Relaxed surfaces of Ta19Nb4TlBi (P4mm)

Miller indices refer to the conventional cell with roughly a = 3.3 Å, c = 42.9 Å. A slab's termination, or an adsorbate's site, needn't be the most stable one. Unless it was free, the lattice is the bulk crystal's, which may come from another functional.

A (102) slab (4 Bi, 16 Nb, 76 Ta and 4 Tl atoms), relaxed in r2SCAN with the first 37 atoms held:
100
Lattice="3.3256 0 0 0 43.4761 0 0 0 27.8621" pbc="T T F"
Tl 0 18.635 11.589
Ta 1.663 30.34 11.719
Ta 0 41.952 11.834
Ta 1.663 10.083 11.948
Bi 0 21.823 12.083
Ta 1.663 33.592 12.222
Ta 0 1.719 12.336
Ta 1.663 13.368 12.457
Nb 0 25.23 12.61
Ta 1.663 36.833 12.724
Ta 0 4.961 12.838
Nb 1.663 16.432 12.931
Ta 0 28.482 13.114
Ta 1.663 40.076 13.226
Ta 0 8.21 13.341
Ta 0 31.708 13.613
Ta 1.663 43.319 13.728
Ta 0 11.432 13.839
Nb 1.663 23.486 14.023
Ta 0 34.957 14.116
Ta 1.663 3.088 14.23
Nb 0 14.694 14.344
Ta 1.663 26.555 14.498
Ta 0 38.201 14.618
Ta 1.663 6.325 14.731
Tl 0 18.126 14.876
Ta 1.663 29.831 15.005
Ta 0 41.444 15.12
Ta 1.663 9.575 15.234
Bi 0 21.314 15.369
Ta 1.663 33.083 15.509
Ta 0 1.21 15.622
Ta 1.663 12.86 15.743
Nb 0 24.721 15.897
Ta 1.663 36.324 16.01
Ta 0 4.452 16.124
Nb 1.663 15.923 16.217
Nb 1.663 25.245 7.318
Ta 0 36.051 7.771
Ta 1.663 4.158 7.896
Nb 0 15.646 7.928
Ta 1.663 27.794 8.046
Tl 0 19.195 8.225
Bi 0 22.898 8.207
Ta 0 39.194 8.272
Ta 1.663 7.307 8.384
Ta 1.663 30.902 8.656
Ta 0 42.475 8.778
Ta 1.663 10.608 8.884
Ta 1.663 34.139 8.893
Ta 0 2.245 9.02
Ta 1.663 13.844 9.195
Nb 0 25.867 9.317
Nb 1.663 16.896 9.513
Ta 1.663 37.32 9.47
Ta 0 5.444 9.582
Ta 0 29.036 9.866
Ta 1.663 40.596 9.937
Ta 0 8.727 10.042
Ta 0 32.252 10.317
Ta 1.663 0.374 10.434
Ta 0 11.952 10.559
Nb 1.663 23.92 10.593
Ta 0 35.447 10.797
Ta 1.663 3.577 10.916
Nb 0 15.209 11.041
Ta 1.663 27.095 11.245
Ta 0 38.722 11.32
Ta 1.663 6.846 11.427
Ta 0 27.953 16.413
Ta 1.663 39.559 16.528
Ta 0 7.678 16.637
Ta 0 31.223 16.911
Ta 1.663 42.827 17.044
Ta 0 10.922 17.168
Nb 1.663 22.815 17.441
Ta 0 34.429 17.412
Ta 1.663 2.552 17.524
Nb 0 14.052 17.612
Ta 1.663 26.053 17.793
Ta 0 37.685 17.907
Ta 1.663 5.803 18.02
Ta 1.663 29.368 18.241
Tl 0 17.981 18.304
Ta 0 40.961 18.379
Ta 1.663 9.066 18.496
Ta 1.663 32.562 18.817
Ta 0 0.676 18.939
Nb 1.663 15.533 18.958
Nb 0 24.206 19.016
Ta 1.663 12.238 19.078
Ta 1.663 35.808 19.067
Ta 0 3.924 19.18
Bi 0 21.146 19.367
Ta 0 27.546 19.449
Ta 1.663 39.085 19.571
Ta 0 7.196 19.692
Ta 0 30.647 19.941
Ta 1.663 42.247 20.065
Ta 0 10.337 20.192

A (103) slab (4 Bi, 16 Nb, 76 Ta and 4 Tl atoms), relaxed in r2SCAN with the first 37 atoms held:
100
Lattice="3.3256 0 0 0 44.1075 0 0 0 27.7926" pbc="T T F"
Ta 1.663 12.55 11.613
Ta 0 34.708 11.637
Bi 0 21.009 11.87
Ta 1.663 43.075 11.873
Ta 0 7.341 12.11
Ta 1.663 29.529 12.142
Nb 1.663 15.57 12.314
Ta 0 37.905 12.379
Ta 1.663 2.166 12.616
Nb 0 24.367 12.65
Ta 0 10.516 12.848
Ta 1.663 32.735 12.886
Ta 0 41.101 13.122
Ta 1.663 5.356 13.357
Ta 0 27.573 13.394
Nb 0 13.731 13.594
Ta 1.663 35.93 13.628
Ta 0 0.19 13.864
Nb 1.663 22.523 13.929
Ta 1.663 8.56 14.1
Ta 0 30.753 14.133
Tl 0 17.115 14.38
Ta 1.663 39.126 14.37
Ta 0 3.385 14.606
Ta 1.663 25.548 14.631
Ta 1.663 11.798 14.852
Ta 0 33.955 14.876
Bi 0 20.257 15.11
Ta 1.663 42.323 15.112
Ta 0 6.589 15.35
Ta 1.663 28.777 15.381
Nb 1.663 14.818 15.554
Ta 0 37.152 15.619
Ta 1.663 1.414 15.855
Nb 0 23.615 15.889
Ta 0 9.764 16.087
Ta 1.663 31.983 16.125
Nb 1.663 24.796 7.419
Tl 0 18.438 7.849
Ta 1.663 10.118 7.852
Ta 0 32.349 7.901
Bi 0 22.376 8.096
Ta 1.663 40.693 8.151
Ta 1.663 27.322 8.253
Ta 0 4.96 8.369
Ta 1.663 13.267 8.556
Ta 0 35.481 8.62
Ta 0 8.14 8.847
Ta 1.663 30.346 8.859
Ta 1.663 43.851 8.857
Nb 1.663 16.224 9.109
Ta 0 38.693 9.11
Ta 1.663 2.954 9.357
Nb 0 25.28 9.43
Ta 0 11.252 9.636
Ta 1.663 33.48 9.682
Ta 0 41.843 9.917
Ta 1.663 6.1 10.117
Ta 0 28.38 10.16
Nb 0 14.469 10.346
Ta 1.663 36.706 10.377
Ta 0 0.966 10.615
Nb 1.663 23.224 10.56
Ta 1.663 9.306 10.83
Ta 0 31.502 10.862
Tl 0 17.819 11.093
Ta 1.663 39.871 11.102
Ta 0 4.136 11.329
Ta 1.663 26.336 11.425
Ta 0 40.339 16.389
Ta 1.663 4.609 16.641
Ta 0 26.838 16.645
Nb 0 12.972 16.878
Ta 1.663 35.199 16.892
Ta 0 43.558 17.138
Ta 1.663 7.774 17.343
Nb 1.663 21.619 17.306
Ta 0 30.006 17.378
Ta 1.663 38.353 17.633
Ta 0 2.645 17.844
Tl 0 16.198 17.828
Ta 1.663 24.873 17.823
Ta 1.663 10.997 18.018
Ta 0 33.236 18.072
Ta 1.663 41.59 18.33
Ta 0 5.784 18.609
Ta 1.663 28.046 18.625
Ta 0 36.376 18.896
Nb 1.663 13.925 19.014
Nb 0 22.9 18.961
Ta 1.663 0.624 19.121
Ta 0 8.994 19.08
Ta 1.663 31.256 19.138
Bi 0 19.939 19.205
Ta 0 39.587 19.385
Ta 1.663 3.783 19.595
Ta 0 26.095 19.569
Nb 0 12.09 19.921
Ta 1.663 34.373 19.852
Ta 0 42.747 20.101
